Relaxed structures from a DFT study of these cases:
- RuO4 adsorbed on a full inhibitor layer of butanethiol (bound by BuSH → C4H9S* + ½ H2; 5.6 per nm²) on bare TiN(100)
- the reaction [C4H9S]* + RuO4 → [C4H9S]ORuO3* at a full inhibitor layer of butanethiol (bound by BuSH → C4H9S* + ½ H2; 5.6 per nm²) on bare TiN(100)
- the reaction RuO4 → RuO3* + O* at a full inhibitor layer of butanethiol (bound by BuSH → C4H9S* + ½ H2; 5.6 per nm²) on bare TiN(100)
- RuO4 adsorbed on a full inhibitor layer of butanethiol (bound by BuSH → C4H9S* + ½ H2; 5.6 per nm²), less one molecule per cell, on bare TiN(100)
- the reaction RuO4 → RuO3* + O* at a full inhibitor layer of butanethiol (bound by BuSH → C4H9S* + ½ H2; 5.6 per nm²), less one molecule per cell, on bare TiN(100)

They can include metastable forms and reference structures, such as a clean host or a free molecule. Learned potentials proposed many of the starting structures, and made any amorphous part.

A slab (C40H90N80O4RuS10Ti80), relaxed in r2SCAN+rVV10 with the first 80 atoms held:
305
Lattice="13.3585 0 0 0 13.3585 0 0 0 30" pbc="T T F"
N 0 0 6
N 6.679 0 6
Ti 4.676 0.668 6
Ti 11.355 0.668 6
N 2.672 1.336 6
N 9.351 1.336 6
Ti 0.668 2.004 6
Ti 7.347 2.004 6
N 5.343 2.672 6
N 12.023 2.672 6
Ti 3.34 3.34 6
Ti 10.019 3.34 6
N 1.336 4.008 6
N 8.015 4.008 6
Ti 6.011 4.676 6
Ti 12.691 4.676 6
N 4.008 5.343 6
N 10.687 5.343 6
Ti 2.004 6.011 6
Ti 8.683 6.011 6
N 0 6.679 6
N 6.679 6.679 6
Ti 4.676 7.347 6
Ti 11.355 7.347 6
N 2.672 8.015 6
N 9.351 8.015 6
Ti 0.668 8.683 6
Ti 7.347 8.683 6
N 5.343 9.351 6
N 12.023 9.351 6
Ti 3.34 10.019 6
Ti 10.019 10.019 6
N 1.336 10.687 6
N 8.015 10.687 6
Ti 6.011 11.355 6
Ti 12.691 11.355 6
N 4.008 12.023 6
N 10.687 12.023 6
Ti 2.004 12.691 6
Ti 8.683 12.691 6
Ti 0 0 8.112
Ti 6.679 0 8.112
N 4.676 0.668 8.112
N 11.355 0.668 8.112
Ti 2.672 1.336 8.112
Ti 9.351 1.336 8.112
N 0.668 2.004 8.112
N 7.347 2.004 8.112
Ti 5.343 2.672 8.112
Ti 12.023 2.672 8.112
N 3.34 3.34 8.112
N 10.019 3.34 8.112
Ti 1.336 4.008 8.112
Ti 8.015 4.008 8.112
N 6.011 4.676 8.112
N 12.691 4.676 8.112
Ti 4.008 5.343 8.112
Ti 10.687 5.343 8.112
N 2.004 6.011 8.112
N 8.683 6.011 8.112
Ti 0 6.679 8.112
Ti 6.679 6.679 8.112
N 4.676 7.347 8.112
N 11.355 7.347 8.112
Ti 2.672 8.015 8.112
Ti 9.351 8.015 8.112
N 0.668 8.683 8.112
N 7.347 8.683 8.112
Ti 5.343 9.351 8.112
Ti 12.023 9.351 8.112
N 3.34 10.019 8.112
N 10.019 10.019 8.112
Ti 1.336 10.687 8.112
Ti 8.015 10.687 8.112
N 6.011 11.355 8.112
N 12.691 11.355 8.112
Ti 4.008 12.023 8.112
Ti 10.687 12.023 8.112
N 2.004 12.691 8.112
N 8.683 12.691 8.112
Ti 4.673 0.635 10.235
Ti 11.382 0.649 10.231
Ti 7.336 1.989 10.224
N 12.015 2.677 10.237
Ti 10.008 3.332 10.222
Ti 3.306 3.353 10.227
N 1.329 4 10.25
Ti 5.998 4.675 10.22
Ti 12.725 4.689 10.218
N 10.692 5.341 10.246
Ti 1.991 5.99 10.22
Ti 8.684 6.037 10.209
N 0 6.688 10.249
Ti 4.693 7.343 10.23
Ti 11.356 7.351 10.218
N 9.355 8.021 10.243
Ti 0.67 8.685 10.234
Ti 7.346 8.661 10.231
Ti 3.356 10.014 10.233
Ti 10.024 10.014 10.224
Ti 6.011 11.357 10.235
Ti 12.685 11.386 10.244
Ti 1.967 12.706 10.242
Ti 8.693 12.684 10.239
N 13.355 0.007 10.253
N 2.674 1.336 10.258
N 9.353 1.329 10.252
Ti 0.659 2 10.254
N 5.327 2.663 10.252
N 8.006 4.01 10.254
N 4 5.343 10.255
N 6.68 6.665 10.274
N 2.676 8.005 10.268
N 5.353 9.344 10.253
N 12.03 9.361 10.266
N 1.338 10.686 10.264
N 8.015 10.68 10.262
N 3.995 12.012 10.282
N 10.689 12.021 10.256
N 6.681 13.349 10.257
Ti 10.692 5.362 12.244
N 8.737 6.054 12.24
N 4.692 0.626 12.284
N 11.35 0.689 12.306
Ti 9.31 1.326 12.259
N 0.647 2.024 12.314
N 7.335 2.032 12.323
Ti 5.341 2.661 12.252
Ti 11.968 2.671 12.316
N 9.976 3.348 12.304
N 3.345 3.354 12.297
N 5.945 4.639 12.26
N 12.675 4.707 12.309
N 1.967 5.998 12.255
N 11.344 7.338 12.28
N 4.712 7.354 12.303
Ti 2.692 7.999 12.29
N 7.362 8.643 12.287
N 0.689 8.713 12.322
Ti 12.011 9.319 12.286
N 3.378 9.947 12.256
N 10.021 10.013 12.268
Ti 8.017 10.674 12.279
N 6.01 11.372 12.32
Ti 3.996 11.965 12.347
N 1.989 12.737 12.265
N 8.695 12.668 12.31
Ti 2.695 1.318 12.394
Ti 8.013 4.014 12.36
Ti 6.699 6.623 12.363
Ti 1.323 10.694 12.405
N 12.696 11.364 12.372
Ti 4.001 5.334 12.451
Ti 13.357 6.708 12.47
Ti 9.352 8.023 12.513
Ti 5.366 9.32 12.479
Ti 10.703 12.023 12.508
Ti 6.673 13.353 12.496
Ti 1.316 4.045 12.566
Ti 0.002 0.053 12.737
O 1.297 3.856 14.332
O 0.225 0.45 14.442
S 7.767 5.196 14.501
S 2.154 11.327 14.567
H 9.16 2.494 14.723
S 11.403 3.217 14.692
S 3.952 6.187 14.696
S 0.074 7.384 14.747
S 5.716 9.951 14.732
S 7.034 0.568 14.783
S 3.305 1.689 14.761
S 9.605 8.707 14.755
S 10.529 12.074 14.824
Ru 1.013 2.116 15.046
H 12.751 11.146 15.031
H 5.717 4.252 15.343
H 10.26 1.246 15.375
C 10.012 2.312 15.386
H 2.993 9.219 15.424
H 13.258 5.133 15.53
H 7.799 11.794 15.608
H 4.37 13.055 15.581
O 12.526 2.835 15.712
H 7.103 3.208 15.659
C 6.758 4.244 15.676
H 11.725 5.977 15.664
H 6.388 7.855 15.711
C 11.933 11.331 15.729
C 12.8 6.074 15.838
C 2.289 9.977 15.78
H 2.136 5.125 15.855
H 1.307 9.503 15.85
C 3.703 0.438 16.026
H 9.866 6.663 16.032
C 5.772 8.692 16.049
C 7.243 12.625 16.047
H 3.621 4.214 16.054
C 3.2 5.223 16.058
H 11.563 10.365 16.077
C 9.4 7.632 16.216
H 4.765 8.299 16.193
H 6.254 12.249 16.315
H 2.765 13.308 16.281
H 8.334 7.449 16.361
H 13.335 12.697 16.633
O 1.285 2.071 16.736
C 9.675 2.827 16.785
H 9.712 3.923 16.771
H 8.96 0.167 16.938
C 12.394 12.206 16.899
H 5.305 1.516 16.962
H 8.631 2.56 16.974
H 3.701 11.01 17.026
C 6.903 4.857 17.061
H 6.407 5.832 17.063
H 7.332 9.674 17.142
C 2.706 10.561 17.121
H 11.68 13.018 17.064
C 4.321 1.123 17.234
H 11.064 8.554 17.202
H 7.961 5.054 17.266
C 13.075 6.318 17.315
H 2.912 6.902 17.334
C 6.312 9.321 17.323
C 7.979 13.171 17.259
C 3.424 5.935 17.379
C 10.012 8.336 17.416
H 2.023 11.38 17.378
H 3.691 1.973 17.514
H 4.485 6.159 17.52
H 0.784 6.5 17.468
H 9.527 9.31 17.55
H 5.72 10.213 17.56
H 7.44 0.676 17.667
H 12.558 7.22 17.658
H 11.56 2.566 17.814
H 13.202 4.229 17.79
H 11.589 4.87 17.847
H 10.484 1.199 17.92
C 10.513 2.291 17.939
H 8.698 11.265 17.913
H 5.29 3.757 17.955
H 3.422 8.746 18.01
H 13.233 10.574 18.035
H 6.854 3.009 18.143
C 12.626 5.099 18.119
C 6.34 3.976 18.164
C 2.707 9.537 18.247
C 12.554 11.422 18.196
H 5.041 12.666 18.156
H 6.886 7.488 18.286
H 1.725 9.051 18.301
C 8.156 12.115 18.344
C 4.431 0.177 18.426
H 1.894 4.801 18.393
C 6.293 8.378 18.519
H 11.587 10.985 18.475
C 2.911 5.153 18.585
H 10.396 6.564 18.574
H 7.176 11.734 18.645
H 3.51 4.248 18.723
C 9.914 7.537 18.71
H 5.272 8.022 18.691
H 3.434 13.147 18.661
H 8.865 7.327 18.938
H 0.688 12.729 19.07
C 9.972 2.79 19.272
H 10.015 3.882 19.33
C 13.072 12.302 19.324
H 9.916 12.937 19.316
H 8.927 2.496 19.408
H 6.034 1.21 19.468
C 6.488 4.604 19.541
H 4.035 10.646 19.549
H 12.395 13.142 19.502
C 12.733 5.267 19.627
H 5.973 5.566 19.589
H 7.84 9.403 19.643
C 3.06 10.153 19.593
C 8.902 12.621 19.57
C 5.019 0.852 19.658
H 11.622 8.449 19.692
H 7.541 4.782 19.776
H 2.288 6.864 19.763
C 6.825 9.027 19.79
H 0.393 5.512 19.928
C 2.949 5.998 19.853
C 10.557 8.282 19.874
H 2.326 10.907 19.885
H 8.391 0.117 20.02
H 4.415 1.714 19.953
H 12.085 6.066 19.991
H 3.956 6.377 20.043
H 10.094 9.263 20.012
H 10.542 2.391 20.113
H 12.449 4.347 20.142
H 6.202 9.872 20.09
H 6.073 3.964 20.323
H 13.175 11.749 20.26
H 8.979 11.843 20.333
H 3.102 9.399 20.382
H 5.062 0.166 20.507
H 6.848 8.318 20.62
H 2.64 5.428 20.731
H 10.457 7.732 20.811

A slab (C40H90N80O4RuS10Ti80, net moment 1 μB), relaxed in r2SCAN+rVV10 with the first 80 atoms held:
305
Lattice="13.3585 0 0 0 13.3585 0 0 0 30" pbc="T T F"
N 0 0 6
N 6.679 0 6
Ti 4.676 0.668 6
Ti 11.355 0.668 6
N 2.672 1.336 6
N 9.351 1.336 6
Ti 0.668 2.004 6
Ti 7.347 2.004 6
N 5.343 2.672 6
N 12.023 2.672 6
Ti 3.34 3.34 6
Ti 10.019 3.34 6
N 1.336 4.008 6
N 8.015 4.008 6
Ti 6.011 4.676 6
Ti 12.691 4.676 6
N 4.008 5.343 6
N 10.687 5.343 6
Ti 2.004 6.011 6
Ti 8.683 6.011 6
N 0 6.679 6
N 6.679 6.679 6
Ti 4.676 7.347 6
Ti 11.355 7.347 6
N 2.672 8.015 6
N 9.351 8.015 6
Ti 0.668 8.683 6
Ti 7.347 8.683 6
N 5.343 9.351 6
N 12.023 9.351 6
Ti 3.34 10.019 6
Ti 10.019 10.019 6
N 1.336 10.687 6
N 8.015 10.687 6
Ti 6.011 11.355 6
Ti 12.691 11.355 6
N 4.008 12.023 6
N 10.687 12.023 6
Ti 2.004 12.691 6
Ti 8.683 12.691 6
Ti 0 0 8.112
Ti 6.679 0 8.112
N 4.676 0.668 8.112
N 11.355 0.668 8.112
Ti 2.672 1.336 8.112
Ti 9.351 1.336 8.112
N 0.668 2.004 8.112
N 7.347 2.004 8.112
Ti 5.343 2.672 8.112
Ti 12.023 2.672 8.112
N 3.34 3.34 8.112
N 10.019 3.34 8.112
Ti 1.336 4.008 8.112
Ti 8.015 4.008 8.112
N 6.011 4.676 8.112
N 12.691 4.676 8.112
Ti 4.008 5.343 8.112
Ti 10.687 5.343 8.112
N 2.004 6.011 8.112
N 8.683 6.011 8.112
Ti 0 6.679 8.112
Ti 6.679 6.679 8.112
N 4.676 7.347 8.112
N 11.355 7.347 8.112
Ti 2.672 8.015 8.112
Ti 9.351 8.015 8.112
N 0.668 8.683 8.112
N 7.347 8.683 8.112
Ti 5.343 9.351 8.112
Ti 12.023 9.351 8.112
N 3.34 10.019 8.112
N 10.019 10.019 8.112
Ti 1.336 10.687 8.112
Ti 8.015 10.687 8.112
N 6.011 11.355 8.112
N 12.691 11.355 8.112
Ti 4.008 12.023 8.112
Ti 10.687 12.023 8.112
N 2.004 12.691 8.112
N 8.683 12.691 8.112
N 13.355 0.006 10.25
Ti 4.675 0.634 10.23
Ti 11.382 0.647 10.232
N 2.675 1.335 10.245
Ti 7.338 1.989 10.224
N 5.329 2.664 10.249
N 12.016 2.676 10.231
Ti 10.011 3.332 10.225
Ti 3.309 3.36 10.226
Ti 6 4.677 10.219
Ti 12.726 4.69 10.219
N 10.693 5.34 10.246
Ti 1.989 5.988 10.225
Ti 8.685 6.037 10.209
Ti 4.691 7.342 10.231
Ti 11.356 7.35 10.219
N 9.356 8.021 10.245
Ti 0.671 8.685 10.237
Ti 7.346 8.662 10.232
Ti 3.357 10.013 10.235
Ti 10.025 10.015 10.226
Ti 6.011 11.357 10.236
Ti 12.685 11.389 10.248
Ti 1.963 12.699 10.24
Ti 8.694 12.684 10.242
N 9.353 1.329 10.252
Ti 0.657 1.998 10.251
N 1.329 3.998 10.256
N 8.007 4.01 10.253
N 3.999 5.345 10.255
N 0 6.688 10.251
N 6.68 6.666 10.274
N 2.675 8.005 10.269
N 5.353 9.343 10.254
N 12.03 9.361 10.268
N 1.337 10.685 10.264
N 8.015 10.68 10.264
N 3.995 12.012 10.282
N 10.69 12.021 10.258
N 6.683 13.349 10.259
Ti 5.346 2.668 12.246
Ti 10.693 5.364 12.244
N 8.738 6.054 12.24
N 4.686 0.634 12.297
N 11.358 0.689 12.308
Ti 2.718 1.31 12.331
Ti 9.307 1.323 12.261
N 0.654 2.015 12.3
N 7.337 2.033 12.323
Ti 11.96 2.675 12.299
N 9.978 3.348 12.312
N 3.345 3.353 12.302
N 5.945 4.641 12.26
N 12.678 4.702 12.313
N 1.965 5.992 12.262
N 11.346 7.338 12.281
N 4.712 7.354 12.305
Ti 2.691 8.002 12.291
N 7.361 8.643 12.288
N 0.689 8.713 12.324
Ti 12.012 9.312 12.288
N 3.377 9.949 12.259
N 10.023 10.015 12.27
Ti 8.018 10.678 12.282
N 6.008 11.373 12.32
Ti 3.994 11.96 12.349
N 1.984 12.737 12.265
N 8.696 12.67 12.314
Ti 8.019 4.014 12.357
Ti 3.992 5.332 12.45
Ti 6.698 6.621 12.364
Ti 1.315 10.705 12.403
N 12.699 11.369 12.378
Ti 0.004 6.699 12.472
Ti 9.35 8.023 12.51
Ti 5.367 9.32 12.478
Ti 10.716 12.026 12.508
Ti 6.667 13.355 12.491
Ti 1.313 4.017 12.569
Ti 0.017 0.09 12.768
O 1.262 3.801 14.359
O 0.22 0.528 14.493
S 7.764 5.198 14.499
S 2.148 11.333 14.567
H 9.155 2.483 14.723
S 11.392 3.227 14.696
S 3.946 6.194 14.695
S 5.722 9.954 14.731
S 7.026 0.569 14.786
S 3.25 1.677 14.779
S 0.074 7.385 14.751
S 9.604 8.71 14.754
S 10.541 12.081 14.829
H 12.76 11.144 15.041
Ru 0.984 2.142 15.211
H 5.708 4.253 15.324
H 10.263 1.248 15.384
C 10.006 2.312 15.389
H 3.002 9.232 15.417
H 13.252 5.142 15.548
H 7.808 11.8 15.607
H 4.375 13.065 15.566
H 7.093 3.21 15.652
C 6.746 4.246 15.666
H 11.721 5.986 15.673
H 6.404 7.86 15.706
C 11.938 11.326 15.735
O 12.493 2.887 15.762
H 2.126 5.132 15.85
C 12.795 6.084 15.849
H 1.313 9.496 15.844
C 2.29 9.981 15.776
C 3.689 0.421 16.025
H 9.868 6.668 16.035
C 5.78 8.692 16.044
C 7.244 12.624 16.047
H 3.616 4.225 16.059
C 3.19 5.232 16.056
H 11.564 10.356 16.072
C 9.399 7.637 16.216
H 4.775 8.292 16.183
H 6.258 12.238 16.312
H 2.772 13.254 16.283
H 8.334 7.451 16.361
H 13.336 12.679 16.659
C 9.659 2.831 16.784
H 9.694 3.928 16.767
H 8.953 0.174 16.944
O 1.272 2.106 16.876
C 12.393 12.187 16.917
H 5.279 1.515 16.957
H 8.614 2.563 16.966
H 3.693 11.019 17.029
C 6.88 4.859 17.053
H 6.379 5.831 17.05
H 7.327 9.682 17.146
C 2.703 10.56 17.121
H 11.677 12.997 17.089
C 4.3 1.111 17.234
H 11.06 8.566 17.2
H 7.935 5.061 17.264
C 13.065 6.335 17.326
H 2.889 6.913 17.325
C 6.31 9.321 17.322
C 7.973 13.172 17.262
C 3.405 5.95 17.377
C 10.009 8.346 17.415
H 2.012 11.37 17.385
H 3.667 1.958 17.52
H 4.465 6.181 17.517
H 0.774 6.515 17.482
H 9.522 9.32 17.542
H 5.71 10.206 17.561
H 7.429 0.675 17.67
H 12.55 7.24 17.663
H 11.532 2.586 17.838
H 13.188 4.25 17.818
H 10.467 1.208 17.931
C 10.487 2.301 17.949
H 5.266 3.753 17.937
H 11.576 4.892 17.864
H 8.699 11.269 17.915
H 3.441 8.749 17.997
H 13.229 10.544 18.038
H 6.831 3.011 18.133
C 12.612 5.123 18.138
C 6.313 3.976 18.152
C 2.716 9.529 18.24
C 12.551 11.39 18.206
H 5.045 12.664 18.155
H 6.897 7.488 18.28
H 1.74 9.031 18.291
C 8.153 12.116 18.346
C 4.425 0.168 18.427
H 1.882 4.815 18.399
C 6.297 8.372 18.515
H 11.584 10.953 18.479
C 2.898 5.172 18.587
H 10.396 6.582 18.583
H 7.174 11.73 18.645
H 3.502 4.271 18.731
C 9.912 7.555 18.713
H 5.279 8.007 18.683
H 3.434 13.125 18.666
H 8.865 7.344 18.943
H 0.686 12.687 19.096
C 9.929 2.798 19.276
H 9.966 3.89 19.332
C 13.069 12.259 19.344
H 9.908 12.943 19.323
H 8.885 2.499 19.402
H 6.019 1.22 19.463
C 6.451 4.605 19.53
H 4.03 10.647 19.549
H 12.392 13.098 19.53
C 12.716 5.297 19.645
H 5.932 5.564 19.575
H 7.832 9.407 19.646
C 3.063 10.14 19.591
C 8.894 12.623 19.575
C 5.009 0.851 19.656
H 11.619 8.476 19.688
H 7.502 4.787 19.771
C 2.933 6.025 19.85
H 2.265 6.886 19.756
C 6.821 9.021 19.789
H 0.378 5.532 19.948
C 10.554 8.308 19.872
H 2.317 10.88 19.891
H 8.379 0.118 20.023
H 4.396 1.707 19.952
H 12.077 6.105 20.003
H 3.937 6.413 20.035
H 10.09 9.289 20.004
H 10.493 2.403 20.123
H 6.189 9.859 20.092
H 12.42 4.383 20.164
H 6.035 3.963 20.31
H 13.17 11.696 20.274
H 8.972 11.845 20.338
H 3.117 9.379 20.373
H 5.061 0.166 20.505
H 6.849 8.309 20.617
H 2.63 5.458 20.732
H 10.457 7.764 20.813

A slab (C36H81N80O4RuS9Ti80), relaxed in r2SCAN+rVV10 with the first 80 atoms held:
291
Lattice="13.3585 0 0 0 13.3585 0 0 0 27.5" pbc="T T F"
N 0 0 6
N 6.679 0 6
Ti 4.676 0.668 6
Ti 11.355 0.668 6
N 2.672 1.336 6
N 9.351 1.336 6
Ti 0.668 2.004 6
Ti 7.347 2.004 6
N 5.343 2.672 6
N 12.023 2.672 6
Ti 3.34 3.34 6
Ti 10.019 3.34 6
N 1.336 4.008 6
N 8.015 4.008 6
Ti 6.011 4.676 6
Ti 12.691 4.676 6
N 4.008 5.343 6
N 10.687 5.343 6
Ti 2.004 6.011 6
Ti 8.683 6.011 6
N 0 6.679 6
N 6.679 6.679 6
Ti 4.676 7.347 6
Ti 11.355 7.347 6
N 2.672 8.015 6
N 9.351 8.015 6
Ti 0.668 8.683 6
Ti 7.347 8.683 6
N 5.343 9.351 6
N 12.023 9.351 6
Ti 3.34 10.019 6
Ti 10.019 10.019 6
N 1.336 10.687 6
N 8.015 10.687 6
Ti 6.011 11.355 6
Ti 12.691 11.355 6
N 4.008 12.023 6
N 10.687 12.023 6
Ti 2.004 12.691 6
Ti 8.683 12.691 6
Ti 0 0 8.112
Ti 6.679 0 8.112
N 4.676 0.668 8.112
N 11.355 0.668 8.112
Ti 2.672 1.336 8.112
Ti 9.351 1.336 8.112
N 0.668 2.004 8.112
N 7.347 2.004 8.112
Ti 5.343 2.672 8.112
Ti 12.023 2.672 8.112
N 3.34 3.34 8.112
N 10.019 3.34 8.112
Ti 1.336 4.008 8.112
Ti 8.015 4.008 8.112
N 6.011 4.676 8.112
N 12.691 4.676 8.112
Ti 4.008 5.343 8.112
Ti 10.687 5.343 8.112
N 2.004 6.011 8.112
N 8.683 6.011 8.112
Ti 0 6.679 8.112
Ti 6.679 6.679 8.112
N 4.676 7.347 8.112
N 11.355 7.347 8.112
Ti 2.672 8.015 8.112
Ti 9.351 8.015 8.112
N 0.668 8.683 8.112
N 7.347 8.683 8.112
Ti 5.343 9.351 8.112
Ti 12.023 9.351 8.112
N 3.34 10.019 8.112
N 10.019 10.019 8.112
Ti 1.336 10.687 8.112
Ti 8.015 10.687 8.112
N 6.011 11.355 8.112
N 12.691 11.355 8.112
Ti 4.008 12.023 8.112
Ti 10.687 12.023 8.112
N 2.004 12.691 8.112
N 8.683 12.691 8.112
Ti 4.696 0.655 10.213
Ti 11.374 0.672 10.217
N 2.678 1.336 10.235
Ti 0.653 1.997 10.209
Ti 7.362 2.023 10.241
Ti 10.023 3.321 10.244
Ti 5.996 4.66 10.244
Ti 12.7 4.685 10.22
N 10.681 5.347 10.24
Ti 1.981 6.004 10.239
Ti 8.664 6.025 10.208
Ti 4.682 7.335 10.238
Ti 11.338 7.374 10.22
Ti 0.678 8.69 10.221
Ti 7.329 8.679 10.236
Ti 3.332 10 10.232
Ti 10.024 10.034 10.22
Ti 12.676 11.345 10.231
Ti 6.027 11.357 10.222
Ti 2.018 12.666 10.202
Ti 8.674 12.7 10.245
N 6.686 0.012 10.269
N 9.361 1.331 10.279
N 5.342 2.665 10.275
N 12.026 2.681 10.261
Ti 3.339 3.36 10.253
N 1.329 4 10.276
N 8.016 4.015 10.277
N 3.994 5.345 10.281
N 6.672 6.668 10.274
N 13.344 6.692 10.266
N 2.673 7.998 10.274
N 9.337 8.033 10.263
N 5.335 9.353 10.27
N 12.025 9.351 10.265
N 1.331 10.686 10.264
N 8.02 10.683 10.27
N 4.019 12.004 10.258
N 10.683 12.037 10.269
N 0.012 13.341 10.262
N 4.622 0.618 12.246
N 11.447 0.695 12.243
Ti 2.692 1.332 12.216
N 0.713 1.934 12.24
Ti 10.678 5.351 12.222
N 8.727 6.058 12.233
N 2.08 12.698 12.217
N 7.423 2.04 12.295
N 5.938 4.638 12.309
N 12.649 4.747 12.282
N 1.904 5.979 12.294
N 11.276 7.341 12.28
N 4.727 7.373 12.271
N 0.719 8.71 12.257
N 7.275 8.652 12.294
N 3.271 9.978 12.289
N 10.076 10.059 12.252
N 12.627 11.328 12.296
N 6.074 11.387 12.252
N 8.617 12.666 12.298
Ti 6.667 0.038 12.378
Ti 9.388 1.335 12.393
Ti 5.348 2.662 12.393
Ti 12.059 2.667 12.378
N 3.325 3.327 12.44
N 10.036 3.347 12.418
Ti 1.274 3.999 12.37
Ti 8.024 4.025 12.395
Ti 3.974 5.332 12.402
Ti 6.692 6.647 12.383
Ti 13.324 6.722 12.371
Ti 2.683 7.98 12.375
Ti 9.327 8.059 12.374
Ti 12.03 9.338 12.38
Ti 5.336 9.366 12.384
Ti 1.331 10.706 12.375
Ti 8.025 10.681 12.379
Ti 4.031 11.979 12.363
Ti 10.683 12.054 12.382
Ti 0.035 13.319 12.371
S 10.289 0.124 14.487
S 6.068 1.452 14.524
S 13.308 3.012 14.518
S 7.679 5.421 14.524
S 3.589 6.685 14.518
S 12.932 8.174 14.537
S 8.923 9.489 14.506
S 4.921 10.777 14.502
S 0.98 12.172 14.476
H 3.922 0.381 14.724
H 12.035 5.008 14.916
H 1.401 5.861 15.127
H 2.752 9.91 15.117
H 10.393 3.211 15.21
H 5.543 4.559 15.223
H 6.748 8.681 15.184
H 12.157 11.466 15.231
H 8.089 12.731 15.171
H 10.75 7.405 15.265
C 4.595 0.889 15.429
H 3.635 2.822 15.436
C 12.3 4.136 15.529
C 3.696 10.074 15.649
C 6.495 4.744 15.731
C 2.352 5.985 15.658
C 7.702 8.851 15.696
C 13.126 11.632 15.716
C 9.043 12.912 15.678
C 11.705 7.608 15.763
H 2.705 4.992 15.948
H 4.075 9.091 15.94
H 1.913 1.126 15.986
H 8.07 7.877 16.027
H 4.923 0.131 16.144
C 3.863 2.014 16.147
C 11.052 3.434 16.055
H 6.884 3.775 16.055
H 0.113 10.668 16.095
H 9.394 11.952 16.066
H 12.079 6.667 16.169
H 12.933 4.488 16.347
H 12.662 0.252 16.412
H 8.448 1.492 16.384
H 11.347 2.464 16.47
H 1.777 7.845 16.547
H 11.087 9.531 16.512
H 7.1 10.745 16.519
H 5.901 6.633 16.567
H 3.013 11.896 16.565
H 10.095 5.243 16.749
C 8.895 0.578 16.793
C 2.568 1.508 16.776
C 13.019 12.662 16.831
H 4.515 2.441 16.915
H 1.553 3.406 16.922
C 6.303 5.676 16.917
C 2.19 6.887 16.875
C 11.53 8.607 16.897
C 7.532 9.803 16.872
C 3.49 10.959 16.87
C 10.291 4.229 17.115
H 9.89 0.852 17.16
H 9.307 3.765 17.245
H 0.659 12.857 17.237
H 3.181 7.097 17.292
H 12.517 8.87 17.295
H 8.518 10.044 17.284
H 4.46 11.23 17.3
H 2.799 0.656 17.424
H 7.278 5.887 17.374
H 4.394 4.877 17.506
H 0.32 6.065 17.545
H 1.671 9.997 17.495
C 1.835 2.574 17.571
H 9.679 7.787 17.634
H 5.67 8.977 17.569
H 11.105 11.997 17.561
H 7.066 13.131 17.613
C 2.644 10.26 17.928
C 8.063 0.066 17.961
H 0.921 2.176 18.02
C 5.372 5.07 17.962
C 1.308 6.286 17.964
C 10.672 8.039 18.024
C 6.661 9.214 17.977
C 12.104 12.208 17.961
H 3.12 9.309 18.192
H 5.755 4.092 18.27
H 1.727 5.327 18.284
H 7.088 8.259 18.302
H 2.457 2.969 18.379
H 11.981 4.747 18.401
H 11.113 7.096 18.366
H 12.476 11.261 18.367
H 8.53 12.516 18.359
C 10.999 4.27 18.463
O 4.82 0.137 18.711
H 11.632 0.834 18.69
H 7.367 1.976 18.719
H 11.154 3.259 18.848
H 4.796 6.93 18.932
H 0.702 8.157 18.888
H 10.118 9.952 18.894
H 6.082 11.105 18.89
H 1.988 12.057 18.962
C 7.937 1.107 19.063
C 12.013 13.243 19.074
H 10.415 4.82 19.204
C 5.202 5.948 19.193
C 1.15 7.201 19.171
C 10.542 8.994 19.203
C 6.52 10.145 19.174
C 2.444 11.091 19.185
H 8.923 1.459 19.381
H 12.997 0.078 19.511
H 2.118 7.415 19.63
H 11.519 9.198 19.649
H 7.494 10.351 19.624
H 6.161 6.113 19.691
H 3.401 11.289 19.674
H 7.431 0.705 19.941
H 4.531 5.48 19.915
H 0.515 6.744 19.932
H 5.886 9.704 19.946
H 1.803 10.576 19.905
H 11.348 12.916 19.875
O 4.723 2.624 19.95
H 9.9 8.58 19.982
Ru 4.323 0.978 20.113
O 2.638 0.829 20.275
O 5.099 0.316 21.468
